Relaxed structures from a DFT study of MeOH adsorbed on bare bixbyite Y2O3(111)

They can include metastable forms and reference structures, such as a clean host or a free molecule. Learned potentials proposed many of the starting structures, and made any amorphous part.

A slab (CH4O73Y48), relaxed in r2SCAN+rVV10 with the first 40 atoms held:
126
Lattice="14.9658 0 0 -7.4829 12.9608 0 0 0 25" pbc="T T F"
O -0.028 6.558 5
O -1.793 9.699 5
O 1.81 9.658 5.001
O 3.585 6.307 5.317
O -3.818 6.697 5.316
O 0.222 12.912 5.317
O 9.199 3.11 5.449
O 7.665 6.412 5.45
O 10.955 0.029 5.457
O 5.573 3.434 5.451
O 2.027 3.454 5.459
O 9.457 9.473 5.458
Y 7.277 2.026 5.811
Y 9.565 5.29 5.811
Y 5.596 5.64 5.811
Y -0.003 8.639 5.75
Y -1.866 5.791 5.893
Y 3.393 8.45 5.894
Y -1.538 11.675 5.894
Y 11.103 2.109 6.04
Y 3.754 2.286 6.041
Y 1.62 5.535 6.039
Y 7.582 8.562 6.041
Y -3.504 8.785 6.039
Y 1.873 11.597 6.039
Y 0.318 2.337 6.259
Y -5.621 11.512 6.259
Y 5.294 12.068 6.259
O 1.976 0.774 6.368
O 13.301 1.325 6.368
O 7.161 10.857 6.368
O 5.379 0.816 6.641
O 11.563 4.25 6.64
O 5.496 7.889 6.642
O -0.355 4.382 6.806
O 3.86 10.463 6.805
O -3.515 11.072 6.805
O -1.696 7.598 7.076
O 1.743 7.694 7.076
O -0.058 10.624 7.076
O 7.528 2.303 7.965
O 5.665 5.277 7.976
O 9.207 5.414 7.969
O 11.007 1.903 8.207
O 3.626 2.482 8.216
O 7.818 8.574 8.21
O 2.042 12.13 8.345
O 1.996 5.134 8.373
O -4.056 8.656 8.355
O -5.809 11.653 8.441
O 5.518 12.148 8.435
O 0.274 2.099 8.454
Y 2.142 0.884 8.82
Y 5.599 1.321 8.836
Y 11.014 4.164 8.806
Y 5.847 7.441 8.797
Y 7.174 10.667 8.807
Y 13.112 1.386 8.89
Y -0.009 4.317 9.028
Y 7.475 4.326 9.005
Y -3.743 10.8 9.013
Y 3.734 10.811 9.013
Y 9.091 1.193 9.167
Y 3.942 4.474 9.226
Y 1.826 7.252 9.216
Y 9.384 7.299 9.22
Y -2.142 7.764 9.197
Y 0.299 10.934 9.212
O -0.293 6.531 9.607
O 2.013 9.462 9.632
O -1.71 9.945 9.569
O 12.944 3.484 9.715
O 5.46 9.446 9.666
O -3.45 12.948 9.688
O 7.175 0.056 9.842
O 11.335 6.155 9.819
O 3.962 6.74 9.827
O 9.27 3.409 10.023
O 5.752 3.241 10.053
O 7.403 6.364 10.053
O 13.145 0.864 11.043
O 1.685 1.056 10.957
O 7.495 10.999 10.961
O 0.343 4.257 11.244
O -3.98 10.55 11.233
O 3.738 11.133 11.228
O 9.516 0.857 11.252
O 3.392 4.386 11.395
O 9.576 7.842 11.388
O 0.27 10.665 11.553
O 1.656 7.35 11.703
O -1.991 7.863 11.667
Y -0.323 6.309 11.785
Y 2.197 9.613 11.836
Y -1.861 10.092 11.758
Y 5.608 9.925 11.893
Y -1.666 3.084 12.017
Y 11.208 6.365 11.99
Y 3.839 6.521 11.994
Y -3.931 12.822 12.001
Y 1.868 2.868 12.15
Y 9.018 9.945 12.122
Y 0.084 12.948 12.123
Y 0.042 0.06 12.173
Y 9.345 3.029 12.191
Y 5.426 3.325 12.221
Y 7.679 6.615 12.216
Y 11.313 0.182 12.26
O 7.324 2.206 12.575
O -2.042 5.179 12.577
O 9.377 5.23 12.581
O 5.763 5.521 12.578
O 4.038 8.605 12.566
O -1.922 12.134 12.572
O 3.812 1.949 12.723
O 7.256 8.707 12.717
O 11.336 2.34 12.762
O 0.02 2.067 13.033
O -5.713 11.928 13.012
O 5.68 11.891 13.264
O 1.966 12.204 13.428
H 5.815 11.745 14.205
H 1.115 10.517 14.306
H 2.877 10.689 14.534
C 1.932 11.257 14.453
H 1.748 11.697 15.443

A slab (CH4O73Y48), relaxed in r2SCAN+rVV10 with the first 40 atoms held:
126
Lattice="14.9658 0 0 -7.4829 12.9608 0 0 0 25" pbc="T T F"
O -0.028 6.558 5
O -1.793 9.699 5
O 1.81 9.658 5.001
O 3.585 6.307 5.317
O -3.818 6.697 5.316
O 0.222 12.912 5.317
O 9.199 3.11 5.449
O 7.665 6.412 5.45
O 10.955 0.029 5.457
O 5.573 3.434 5.451
O 2.027 3.454 5.459
O 9.457 9.473 5.458
Y 7.277 2.026 5.811
Y 9.565 5.29 5.811
Y 5.596 5.64 5.811
Y -0.003 8.639 5.75
Y -1.866 5.791 5.893
Y 3.393 8.45 5.894
Y -1.538 11.675 5.894
Y 11.103 2.109 6.04
Y 3.754 2.286 6.041
Y 1.62 5.535 6.039
Y 7.582 8.562 6.041
Y -3.504 8.785 6.039
Y 1.873 11.597 6.039
Y 0.318 2.337 6.259
Y -5.621 11.512 6.259
Y 5.294 12.068 6.259
O 1.976 0.774 6.368
O 13.301 1.325 6.368
O 7.161 10.857 6.368
O 5.379 0.816 6.641
O 11.563 4.25 6.64
O 5.496 7.889 6.642
O -0.355 4.382 6.806
O 3.86 10.463 6.805
O -3.515 11.072 6.805
O -1.696 7.598 7.076
O 1.743 7.694 7.076
O -0.058 10.624 7.076
O 7.551 2.283 7.977
O 5.676 5.274 7.977
O 9.207 5.405 7.976
O 10.997 1.901 8.212
O 3.626 2.483 8.213
O 7.819 8.572 8.212
O 0.285 2.108 8.442
O 2.004 5.127 8.358
O -4.048 8.656 8.359
O -5.802 11.649 8.437
O 2.035 12.133 8.357
O 5.503 12.155 8.442
Y 2.135 0.876 8.832
Y 5.581 1.336 8.813
Y 11.013 4.165 8.805
Y 5.849 7.454 8.808
Y 7.171 10.666 8.829
Y 13.127 1.408 8.852
Y -0.005 4.316 9.018
Y 7.477 4.321 9.011
Y -3.744 10.8 9.018
Y 3.738 10.796 9.017
Y 9.112 1.183 9.219
Y 3.946 4.474 9.223
Y 1.825 7.224 9.2
Y 9.383 7.3 9.225
Y -2.14 7.764 9.201
Y 0.309 10.931 9.204
O -0.297 6.525 9.597
O 1.973 9.439 9.6
O -1.684 9.951 9.596
O -2.016 3.512 9.682
O 5.444 9.46 9.673
O -3.442 12.944 9.677
O 7.148 0.064 9.832
O 11.336 6.155 9.821
O 3.963 6.737 9.821
O 9.28 3.376 10.049
O 5.75 3.238 10.052
O 7.405 6.356 10.055
O 1.688 1.042 10.957
O 13.19 0.959 10.985
O 7.544 10.966 10.95
O 0.342 4.25 11.234
O -3.969 10.529 11.233
O 3.617 11.12 11.233
O 9.48 0.778 11.372
O 3.392 4.382 11.392
O 9.583 7.822 11.392
O 1.658 7.307 11.671
O -1.981 7.867 11.669
O 0.322 10.739 11.668
Y -0.326 6.3 11.777
Y 2.183 9.52 11.782
Y -1.862 10.092 11.776
Y 7.408 0.073 12.012
Y -1.624 3.101 11.996
Y 11.206 6.354 11.993
Y 3.855 6.522 11.993
Y 5.613 9.983 11.989
Y -3.98 12.816 11.995
Y 1.856 2.843 12.146
Y 9.02 9.924 12.141
Y 11.533 0.131 12.179
Y 9.343 3.01 12.209
Y 5.39 3.345 12.22
Y 7.681 6.61 12.222
Y 7.476 12.956 12.269
O 7.292 2.231 12.57
O -2.033 5.186 12.58
O 9.383 5.208 12.585
O 5.76 5.522 12.584
O 4.008 8.598 12.579
O -1.968 12.136 12.568
O 3.806 1.941 12.724
O 7.263 8.682 12.724
O 11.369 2.386 12.793
O 0.016 2.073 13.044
O -5.695 11.902 13.03
O 5.693 11.909 13.024
H 10.987 1.501 14.06
O 10.7 0.587 14.417
H 12.507 0.381 15.44
C 11.434 0.26 15.601
H 3.756 12.176 15.838
H 11.106 0.886 16.434

A slab (CH4O73Y48), relaxed in r2SCAN+rVV10 with the first 40 atoms held:
126
Lattice="14.9658 0 0 -7.4829 12.9608 0 0 0 25" pbc="T T F"
O -0.028 6.558 5
O -1.793 9.699 5
O 1.81 9.658 5.001
O 3.585 6.307 5.317
O -3.818 6.697 5.316
O 0.222 12.912 5.317
O 9.199 3.11 5.449
O 7.665 6.412 5.45
O 10.955 0.029 5.457
O 5.573 3.434 5.451
O 2.027 3.454 5.459
O 9.457 9.473 5.458
Y 7.277 2.026 5.811
Y 9.565 5.29 5.811
Y 5.596 5.64 5.811
Y -0.003 8.639 5.75
Y -1.866 5.791 5.893
Y 3.393 8.45 5.894
Y -1.538 11.675 5.894
Y 11.103 2.109 6.04
Y 3.754 2.286 6.041
Y 1.62 5.535 6.039
Y 7.582 8.562 6.041
Y -3.504 8.785 6.039
Y 1.873 11.597 6.039
Y 0.318 2.337 6.259
Y -5.621 11.512 6.259
Y 5.294 12.068 6.259
O 1.976 0.774 6.368
O 13.301 1.325 6.368
O 7.161 10.857 6.368
O 5.379 0.816 6.641
O 11.563 4.25 6.64
O 5.496 7.889 6.642
O -0.355 4.382 6.806
O 3.86 10.463 6.805
O -3.515 11.072 6.805
O -1.696 7.598 7.076
O 1.743 7.694 7.076
O -0.058 10.624 7.076
O 7.561 2.279 7.973
O 5.684 5.282 7.978
O 9.207 5.405 7.978
O 10.992 1.895 8.21
O 3.624 2.48 8.21
O 7.811 8.571 8.217
O 0.283 2.109 8.436
O 2 5.141 8.351
O -4.043 8.655 8.366
O -5.801 11.657 8.447
O 2.033 12.133 8.355
O 5.508 12.156 8.435
Y 5.577 1.336 8.804
Y 13.132 1.412 8.826
Y 11.009 4.16 8.808
Y 5.831 7.453 8.825
Y 7.176 10.668 8.836
Y 2.13 0.893 8.872
Y -0.008 4.318 9.013
Y 7.481 4.316 9.013
Y -3.744 10.802 9.025
Y 3.749 10.806 9
Y 9.11 1.179 9.226
Y 3.948 4.476 9.207
Y 1.822 7.234 9.187
Y 9.379 7.303 9.22
Y -2.129 7.75 9.215
Y 0.301 10.933 9.198
O -0.286 6.516 9.641
O 1.981 9.459 9.609
O -1.681 9.937 9.611
O -2.023 3.503 9.664
O 5.444 9.468 9.679
O -3.441 12.95 9.692
O 7.141 0.062 9.814
O 11.331 6.153 9.823
O 3.933 6.734 9.863
O 5.775 3.222 10.042
O 9.282 3.361 10.058
O 7.396 6.354 10.062
O 13.222 0.942 10.958
O 1.707 1.102 11.002
O 7.538 10.97 10.964
O 0.307 4.21 11.202
O -3.973 10.523 11.237
O 3.658 11.167 11.211
O 3.451 4.339 11.328
O 9.469 0.735 11.395
O 9.567 7.82 11.393
O 1.516 7.502 11.647
O -1.992 7.839 11.705
O 0.315 10.768 11.671
Y 2.222 9.657 11.773
Y -1.872 10.078 11.789
Y -0.377 6.189 11.85
Y 7.372 0.076 11.99
Y -1.635 3.064 11.983
Y 11.184 6.357 11.993
Y 5.615 9.985 11.998
Y -3.991 12.847 12.011
Y 3.891 6.423 12.09
Y 9.019 9.93 12.147
Y 11.581 0.192 12.153
Y 1.862 2.955 12.241
Y 9.366 2.992 12.226
Y 5.403 3.316 12.21
Y 7.688 6.609 12.223
Y 0.016 0.02 12.29
H 1.684 6.977 12.501
O 7.304 2.217 12.589
O -2.09 5.136 12.576
O 9.375 5.201 12.589
O 5.776 5.496 12.615
O 3.971 8.576 12.552
O -1.985 12.127 12.575
O 11.369 2.317 12.731
O 7.255 8.681 12.729
O 3.809 1.962 12.767
O -5.692 11.904 13.039
O 5.679 11.93 13.033
O 0.007 2.088 13.058
O 1.852 5.741 13.362
C 1.799 5.912 14.769
H 1.672 6.968 15.05
H 0.967 5.347 15.205
H 2.72 5.561 15.252

A slab (CH4O73Y48), relaxed in r2SCAN+rVV10 with the first 40 atoms held:
126
Lattice="14.9658 0 0 -7.4829 12.9608 0 0 0 25" pbc="T T F"
O -0.028 6.558 5
O -1.793 9.699 5
O 1.81 9.658 5.001
O 3.585 6.307 5.317
O -3.818 6.697 5.316
O 0.222 12.912 5.317
O 9.199 3.11 5.449
O 7.665 6.412 5.45
O 10.955 0.029 5.457
O 5.573 3.434 5.451
O 2.027 3.454 5.459
O 9.457 9.473 5.458
Y 7.277 2.026 5.811
Y 9.565 5.29 5.811
Y 5.596 5.64 5.811
Y -0.003 8.639 5.75
Y -1.866 5.791 5.893
Y 3.393 8.45 5.894
Y -1.538 11.675 5.894
Y 11.103 2.109 6.04
Y 3.754 2.286 6.041
Y 1.62 5.535 6.039
Y 7.582 8.562 6.041
Y -3.504 8.785 6.039
Y 1.873 11.597 6.039
Y 0.318 2.337 6.259
Y -5.621 11.512 6.259
Y 5.294 12.068 6.259
O 1.976 0.774 6.368
O 13.301 1.325 6.368
O 7.161 10.857 6.368
O 5.379 0.816 6.641
O 11.563 4.25 6.64
O 5.496 7.889 6.642
O -0.355 4.382 6.806
O 3.86 10.463 6.805
O -3.515 11.072 6.805
O -1.696 7.598 7.076
O 1.743 7.694 7.076
O -0.058 10.624 7.076
O 7.557 2.267 7.975
O 5.668 5.267 7.97
O 9.201 5.368 7.965
O 10.997 1.899 8.216
O 3.626 2.484 8.21
O 7.808 8.581 8.208
O -4.05 8.665 8.345
O 0.29 2.104 8.441
O 2.008 5.121 8.355
O -5.803 11.666 8.435
O 2.032 12.123 8.373
O 5.521 12.149 8.454
Y 2.135 0.879 8.807
Y 5.592 1.343 8.797
Y 13.123 1.414 8.82
Y 11.016 4.189 8.836
Y 5.847 7.456 8.807
Y 7.203 10.663 8.891
Y -0.005 4.32 9.013
Y 7.476 4.311 9.005
Y -3.754 10.789 9.013
Y 3.743 10.795 9.028
Y 9.114 1.177 9.226
Y 3.947 4.477 9.22
Y 1.824 7.224 9.197
Y 9.381 7.277 9.168
Y -2.142 7.753 9.212
Y 0.282 10.916 9.216
O -0.28 6.507 9.57
O 1.967 9.442 9.607
O -1.724 9.973 9.633
O 4.049 0.006 9.666
O -2.012 3.499 9.687
O 5.47 9.468 9.716
O 7.141 0.061 9.827
O 11.323 6.185 9.842
O 3.962 6.739 9.82
O 7.373 6.324 10.024
O 5.747 3.229 10.053
O 9.277 3.361 10.053
O 13.203 0.931 10.957
O 1.687 0.992 10.961
O 7.64 10.952 11.043
O 0.33 4.239 11.233
O -4.034 10.632 11.227
O 3.619 11.129 11.244
O 9.46 7.813 11.253
O 9.465 0.744 11.395
O 3.381 4.373 11.388
O -1.894 7.861 11.552
O 1.663 7.305 11.667
O 0.283 10.72 11.703
Y -0.332 6.303 11.758
Y 2.174 9.527 11.785
Y -1.949 10.055 11.837
Y -3.922 12.855 11.893
Y 7.392 0.063 11.994
Y -1.662 3.145 12.001
Y 3.843 6.524 11.99
Y 5.64 9.976 12.017
Y 11.542 0.184 12.149
Y 1.838 2.837 12.122
Y -3.778 6.559 12.122
Y 14.887 0.006 12.173
Y 9.367 3.036 12.22
Y 5.392 3.343 12.216
Y 7.664 6.578 12.191
Y 9.146 9.707 12.261
O 7.297 2.23 12.578
O -2.07 5.229 12.573
O 9.388 5.239 12.576
O 5.742 5.505 12.581
O 4.013 8.603 12.577
O -1.996 12.154 12.567
O 3.791 1.931 12.717
O 11.366 2.326 12.722
O 7.266 8.647 12.764
O 0.004 2.049 13.012
O 5.677 11.945 13.032
O -5.661 11.935 13.265
O -4.067 8.565 13.425
H -5.601 12.126 14.205
H -2.18 8.661 14.306
C -3.232 8.989 14.461
H -3.217 10.089 14.567
H -3.519 8.583 15.441

A slab (CH4O73Y48), relaxed in r2SCAN+rVV10 with the first 40 atoms held:
126
Lattice="14.9658 0 0 -7.4829 12.9608 0 0 0 25" pbc="T T F"
O -0.028 6.558 5
O -1.793 9.699 5
O 1.81 9.658 5.001
O 3.585 6.307 5.317
O -3.818 6.697 5.316
O 0.222 12.912 5.317
O 9.199 3.11 5.449
O 7.665 6.412 5.45
O 10.955 0.029 5.457
O 5.573 3.434 5.451
O 2.027 3.454 5.459
O 9.457 9.473 5.458
Y 7.277 2.026 5.811
Y 9.565 5.29 5.811
Y 5.596 5.64 5.811
Y -0.003 8.639 5.75
Y -1.866 5.791 5.893
Y 3.393 8.45 5.894
Y -1.538 11.675 5.894
Y 11.103 2.109 6.04
Y 3.754 2.286 6.041
Y 1.62 5.535 6.039
Y 7.582 8.562 6.041
Y -3.504 8.785 6.039
Y 1.873 11.597 6.039
Y 0.318 2.337 6.259
Y -5.621 11.512 6.259
Y 5.294 12.068 6.259
O 1.976 0.774 6.368
O 13.301 1.325 6.368
O 7.161 10.857 6.368
O 5.379 0.816 6.641
O 11.563 4.25 6.64
O 5.496 7.889 6.642
O -0.355 4.382 6.806
O 3.86 10.463 6.805
O -3.515 11.072 6.805
O -1.696 7.598 7.076
O 1.743 7.694 7.076
O -0.058 10.624 7.076
O 7.557 2.268 7.975
O 5.668 5.267 7.97
O 9.201 5.369 7.965
O 10.997 1.899 8.216
O 3.626 2.485 8.21
O 7.808 8.582 8.208
O -4.05 8.664 8.345
O 0.29 2.104 8.441
O 2.009 5.121 8.355
O -5.803 11.666 8.435
O 2.032 12.123 8.373
O 5.521 12.149 8.454
Y 2.135 0.88 8.807
Y 5.592 1.344 8.797
Y 13.123 1.414 8.82
Y 11.016 4.189 8.836
Y 5.847 7.457 8.807
Y 7.203 10.663 8.891
Y -0.005 4.32 9.013
Y 7.476 4.311 9.005
Y -3.754 10.79 9.012
Y 3.743 10.795 9.028
Y 9.114 1.177 9.226
Y 3.947 4.478 9.22
Y 1.824 7.224 9.197
Y 9.382 7.277 9.168
Y -2.142 7.753 9.211
Y 0.283 10.916 9.216
O -0.28 6.507 9.569
O 1.967 9.442 9.607
O -1.725 9.973 9.633
O 4.049 0.006 9.665
O -2.012 3.499 9.688
O 5.47 9.468 9.716
O 7.141 0.061 9.827
O 11.323 6.185 9.843
O 3.962 6.739 9.82
O 7.373 6.324 10.024
O 5.747 3.229 10.053
O 9.277 3.362 10.054
O 13.203 0.931 10.957
O 1.687 0.993 10.961
O 7.64 10.952 11.043
O 0.331 4.239 11.233
O -4.035 10.633 11.226
O 3.619 11.129 11.244
O 9.46 7.814 11.254
O 9.465 0.744 11.396
O 3.381 4.373 11.388
O -1.894 7.861 11.551
O 1.663 7.306 11.667
O 0.282 10.72 11.703
Y -0.332 6.304 11.758
Y 2.174 9.527 11.785
Y -1.95 10.055 11.837
Y -3.922 12.856 11.892
Y 7.392 0.063 11.994
Y -1.662 3.145 12.001
Y 3.844 6.524 11.99
Y 5.64 9.976 12.017
Y 11.542 0.184 12.149
Y 1.838 2.838 12.123
Y -3.777 6.56 12.122
Y 14.887 0.007 12.172
Y 9.367 3.037 12.221
Y 5.392 3.344 12.216
Y 7.665 6.579 12.191
Y 9.146 9.708 12.261
O 7.297 2.23 12.578
O -2.07 5.23 12.573
O 9.389 5.24 12.576
O 5.743 5.506 12.581
O 4.013 8.603 12.577
O -1.996 12.154 12.566
O 3.792 1.931 12.717
O 11.367 2.327 12.722
O 7.267 8.648 12.764
O 0.004 2.049 13.011
O 5.677 11.945 13.032
O -5.661 11.936 13.265
O -4.063 8.569 13.424
H -5.604 12.132 14.205
H -2.174 8.684 14.299
C -3.228 9.006 14.455
H -3.221 10.107 14.553
H -3.509 8.604 15.438
